Relaxed structures from a DFT study of CCCC adsorbed on Al/Ni-terminated NiAl(110)

They can include metastable forms and reference structures, such as a clean host or a free molecule. Learned potentials proposed many of the starting structures, and made any amorphous part.

A slab (Al32C4Ni32), relaxed in rev-vdW-DF2 with the first 32 atoms held:
68
Lattice="9.9787 0 0 -3.3262 9.408 0 0 0 20" pbc="T T F"
Ni 0 0 6
Al 2.495 0 6
Ni 4.989 0 6
Al 7.484 0 6
Al -0.832 2.352 6
Ni 1.663 2.352 6
Al 4.158 2.352 6
Ni 6.652 2.352 6
Ni -1.663 4.704 6
Al 0.832 4.704 6
Ni 3.326 4.704 6
Al 5.821 4.704 6
Al -2.495 7.056 6
Ni 0 7.056 6
Al 2.495 7.056 6
Ni 4.989 7.056 6
Al 0.832 1.176 8.037
Ni 3.326 1.176 8.037
Al 5.821 1.176 8.037
Ni 8.316 1.176 8.037
Ni 0 3.528 8.037
Al 2.495 3.528 8.037
Ni 4.989 3.528 8.037
Al 7.484 3.528 8.037
Al -0.832 5.88 8.037
Ni 1.663 5.88 8.037
Al 4.158 5.88 8.037
Ni 6.653 5.88 8.037
Ni -1.663 8.232 8.037
Al 0.832 8.232 8.037
Ni 3.326 8.232 8.037
Al 5.821 8.232 8.037
Ni 0.002 0.018 10.014
Al 7.483 0.025 10.025
Al 9.146 2.345 10.031
Ni -1.654 4.707 10.036
Al 0.836 4.694 10.027
Al 5.833 4.754 10.031
Ni 0.013 7.038 10.014
Al 2.494 7.05 10.024
Al -0.839 9.387 10.017
Ni 4.997 0.006 10.074
Al 4.137 2.323 10.138
Ni 1.677 2.36 10.081
Ni 6.607 2.369 10.105
Ni 3.336 4.661 10.139
Al 7.479 7.046 10.056
Ni 4.982 7.081 10.05
Ni 1.657 5.859 11.936
Ni 3.33 8.268 11.933
Ni 8.317 1.167 11.975
Ni 0.007 3.509 11.957
Ni 5.234 3.579 11.987
Ni -1.664 8.211 11.95
Ni 3.162 0.899 12.104
Al 7.622 3.517 12.126
Al 4.101 6.003 12.131
Ni 6.721 5.953 12.13
Al 5.825 8.281 12.134
Al 0.777 1.145 12.19
Al -0.793 5.872 12.168
Al 0.847 8.124 12.162
Al 5.867 1.105 12.27
Al 2.376 3.52 12.281
C 4.29 2.048 13.085
C 5.614 5.262 13.483
C 3.898 3.286 13.599
C 4.791 4.333 13.838

A slab (Al32C4Ni32), relaxed in rev-vdW-DF2 with the first 32 atoms held:
68
Lattice="9.9787 0 0 -3.3262 9.408 0 0 0 20" pbc="T T F"
Ni 0 0 6
Al 2.495 0 6
Ni 4.989 0 6
Al 7.484 0 6
Al -0.832 2.352 6
Ni 1.663 2.352 6
Al 4.158 2.352 6
Ni 6.652 2.352 6
Ni -1.663 4.704 6
Al 0.832 4.704 6
Ni 3.326 4.704 6
Al 5.821 4.704 6
Al -2.495 7.056 6
Ni 0 7.056 6
Al 2.495 7.056 6
Ni 4.989 7.056 6
Al 0.832 1.176 8.037
Ni 3.326 1.176 8.037
Al 5.821 1.176 8.037
Ni 8.316 1.176 8.037
Ni 0 3.528 8.037
Al 2.495 3.528 8.037
Ni 4.989 3.528 8.037
Al 7.484 3.528 8.037
Al -0.832 5.88 8.037
Ni 1.663 5.88 8.037
Al 4.158 5.88 8.037
Ni 6.653 5.88 8.037
Ni -1.663 8.232 8.037
Al 0.832 8.232 8.037
Ni 3.326 8.232 8.037
Al 5.821 8.232 8.037
Ni 0.035 0.013 10.016
Al 2.504 0.005 10.028
Al 7.511 0.027 10.025
Ni 6.652 2.337 10.047
Al -0.831 2.352 10.019
Ni 1.663 2.368 10.048
Al 4.158 2.352 10.039
Al 0.805 4.677 10.024
Al 5.811 4.699 10.028
Ni 8.28 4.691 10.016
Al -2.495 7.056 10.043
Ni 5.01 0.016 10.074
Ni 3.305 4.689 10.073
Ni 0.033 7.042 10.103
Al 2.494 7.056 10.122
Ni 4.955 7.07 10.103
Ni 3.297 1.222 11.944
Ni 5.019 3.483 11.944
Ni 8.374 1.226 11.954
Ni -0.059 3.478 11.954
Ni 1.398 5.771 12
Ni 6.631 5.856 11.962
Ni -1.642 8.256 11.962
Ni 3.591 8.34 12
Al 4.215 5.82 12.129
Al 0.775 8.292 12.13
Al 0.842 1.185 12.193
Al 7.474 3.52 12.194
Al -0.955 5.863 12.161
Al 5.944 8.249 12.162
Al 5.818 1.211 12.306
Al 2.498 3.493 12.306
C 2.636 5.09 13.487
C 2.353 9.021 13.488
C 2.51 6.381 13.668
C 2.478 7.73 13.67

A slab (Al32C4Ni32), relaxed in rev-vdW-DF2 with the first 32 atoms held:
68
Lattice="9.9787 0 0 -3.3262 9.408 0 0 0 20" pbc="T T F"
Ni 0 0 6
Al 2.495 0 6
Ni 4.989 0 6
Al 7.484 0 6
Al -0.832 2.352 6
Ni 1.663 2.352 6
Al 4.158 2.352 6
Ni 6.652 2.352 6
Ni -1.663 4.704 6
Al 0.832 4.704 6
Ni 3.326 4.704 6
Al 5.821 4.704 6
Al -2.495 7.056 6
Ni 0 7.056 6
Al 2.495 7.056 6
Ni 4.989 7.056 6
Al 0.832 1.176 8.037
Ni 3.326 1.176 8.037
Al 5.821 1.176 8.037
Ni 8.316 1.176 8.037
Ni 0 3.528 8.037
Al 2.495 3.528 8.037
Ni 4.989 3.528 8.037
Al 7.484 3.528 8.037
Al -0.832 5.88 8.037
Ni 1.663 5.88 8.037
Al 4.158 5.88 8.037
Ni 6.653 5.88 8.037
Ni -1.663 8.232 8.037
Al 0.832 8.232 8.037
Ni 3.326 8.232 8.037
Al 5.821 8.232 8.037
Al -0.831 2.35 10.03
Ni 1.645 2.365 10.015
Al 0.834 4.704 10.031
Al 2.515 7.053 10.031
Ni -3.308 9.405 10.049
Ni 1.682 9.395 10.001
Al 4.167 9.39 10.032
Al 2.503 0.005 10.052
Al 4.155 2.341 10.052
Ni 6.654 2.341 10.052
Ni 3.336 4.687 10.05
Al 5.812 4.668 10.082
Ni 8.282 4.728 10.149
Ni 5.039 7.021 10.093
Al -2.463 7.077 10.081
Ni 0.011 7.058 10.052
Ni 3.34 1.166 11.963
Ni 8.323 1.153 11.951
Ni -0.009 3.533 11.959
Ni 1.688 5.881 11.951
Ni 6.538 5.964 12.017
Ni 3.359 8.208 11.984
Al 5.835 1.097 12.143
Ni 4.883 3.368 12.136
Al 7.523 3.418 12.149
Al -0.713 5.879 12.149
Al 4.091 5.857 12.135
Al 0.911 8.245 12.143
Al 5.819 8.304 12.135
Ni -1.547 8.383 12.136
Al 0.835 1.228 12.164
Al 2.445 3.507 12.164
C 5.882 4.185 13.421
C -1.979 7.169 13.424
C 6.771 4.973 13.933
C 7.546 6.071 13.935

A slab (Al32C4Ni32), relaxed in rev-vdW-DF2 with the first 32 atoms held:
68
Lattice="9.9787 0 0 -3.3262 9.408 0 0 0 20" pbc="T T F"
Ni 0 0 6
Al 2.495 0 6
Ni 4.989 0 6
Al 7.484 0 6
Al -0.832 2.352 6
Ni 1.663 2.352 6
Al 4.158 2.352 6
Ni 6.652 2.352 6
Ni -1.663 4.704 6
Al 0.832 4.704 6
Ni 3.326 4.704 6
Al 5.821 4.704 6
Al -2.495 7.056 6
Ni 0 7.056 6
Al 2.495 7.056 6
Ni 4.989 7.056 6
Al 0.832 1.176 8.037
Ni 3.326 1.176 8.037
Al 5.821 1.176 8.037
Ni 8.316 1.176 8.037
Ni 0 3.528 8.037
Al 2.495 3.528 8.037
Ni 4.989 3.528 8.037
Al 7.484 3.528 8.037
Al -0.832 5.88 8.037
Ni 1.663 5.88 8.037
Al 4.158 5.88 8.037
Ni 6.653 5.88 8.037
Ni -1.663 8.232 8.037
Al 0.832 8.232 8.037
Ni 3.326 8.232 8.037
Al 5.821 8.232 8.037
Ni 6.652 2.352 10.048
Ni -1.649 4.74 9.999
Al 5.782 4.715 10.044
Al 2.491 7.017 10.025
Al -2.491 7.095 10.025
Ni 0 7.056 10.034
Ni 4.989 7.056 10.024
Ni 1.649 9.372 9.999
Al 4.196 9.397 10.044
Al 2.521 0.024 10.121
Ni 0.018 0.054 10.073
Al 4.155 2.33 10.069
Al -0.83 2.374 10.07
Ni 1.663 2.352 10.105
Al 0.805 4.681 10.121
Ni 3.307 4.651 10.073
Ni 6.653 5.977 11.927
Ni 3.325 8.135 11.927
Al 5.904 0.98 11.96
Al 7.401 3.725 11.96
Ni 1.672 5.917 11.995
Ni -1.672 8.195 11.995
Ni 8.376 1.144 12.055
Ni 4.929 3.561 12.055
Al 0.92 1.118 12.192
Ni 3.426 1.282 12.242
Ni -0.101 3.421 12.243
Al 2.406 3.587 12.191
Al -0.822 5.899 12.165
Al 4.165 5.878 12.18
Al 0.822 8.214 12.165
Al 5.814 8.235 12.18
C 4.74 1.98 13.407
C 8.564 2.724 13.407
C 5.964 2.34 13.711
C 7.34 2.361 13.71

A slab (Al32C4Ni32), relaxed in rev-vdW-DF2 with the first 32 atoms held:
68
Lattice="9.9787 0 0 -3.3262 9.408 0 0 0 20" pbc="T T F"
Ni 0 0 6
Al 2.495 0 6
Ni 4.989 0 6
Al 7.484 0 6
Al -0.832 2.352 6
Ni 1.663 2.352 6
Al 4.158 2.352 6
Ni 6.652 2.352 6
Ni -1.663 4.704 6
Al 0.832 4.704 6
Ni 3.326 4.704 6
Al 5.821 4.704 6
Al -2.495 7.056 6
Ni 0 7.056 6
Al 2.495 7.056 6
Ni 4.989 7.056 6
Al 0.832 1.176 8.037
Ni 3.326 1.176 8.037
Al 5.821 1.176 8.037
Ni 8.316 1.176 8.037
Ni 0 3.528 8.037
Al 2.495 3.528 8.037
Ni 4.989 3.528 8.037
Al 7.484 3.528 8.037
Al -0.832 5.88 8.037
Ni 1.663 5.88 8.037
Al 4.158 5.88 8.037
Ni 6.653 5.88 8.037
Ni -1.663 8.232 8.037
Al 0.832 8.232 8.037
Ni 3.326 8.232 8.037
Al 5.821 8.232 8.037
Ni 1.681 2.339 10.001
Al 4.167 2.334 10.031
Ni 6.671 2.349 10.05
Al 5.821 4.702 10.031
Ni 8.297 4.717 10.015
Ni 0.009 7.04 10.05
Al -2.493 7.056 10.031
Al -0.812 9.406 10.031
Ni 0.01 0.002 10.053
Al 7.515 0.021 10.082
Al -0.823 2.358 10.052
Al 0.829 4.694 10.052
Ni 3.328 4.694 10.053
Al 2.485 7.02 10.082
Ni 4.955 7.08 10.149
Ni 1.712 9.373 10.093
Ni 3.358 1.154 11.983
Ni 0.013 3.519 11.963
Ni 4.996 3.506 11.951
Ni 6.642 5.887 11.959
Ni -1.64 8.234 11.951
Ni 3.208 8.316 12.016
Al 0.91 1.189 12.143
Al 5.818 1.249 12.135
Ni 8.43 1.329 12.136
Al 2.508 3.45 12.143
Ni 1.556 5.721 12.136
Al 0.762 8.21 12.135
Al 7.486 3.582 12.164
Al 4.196 5.77 12.151
Al -0.882 5.86 12.164
Al 5.937 8.232 12.15
C 7.995 0.116 13.423
C 2.555 6.537 13.423
C 3.441 7.327 13.935
C 4.218 8.425 13.935
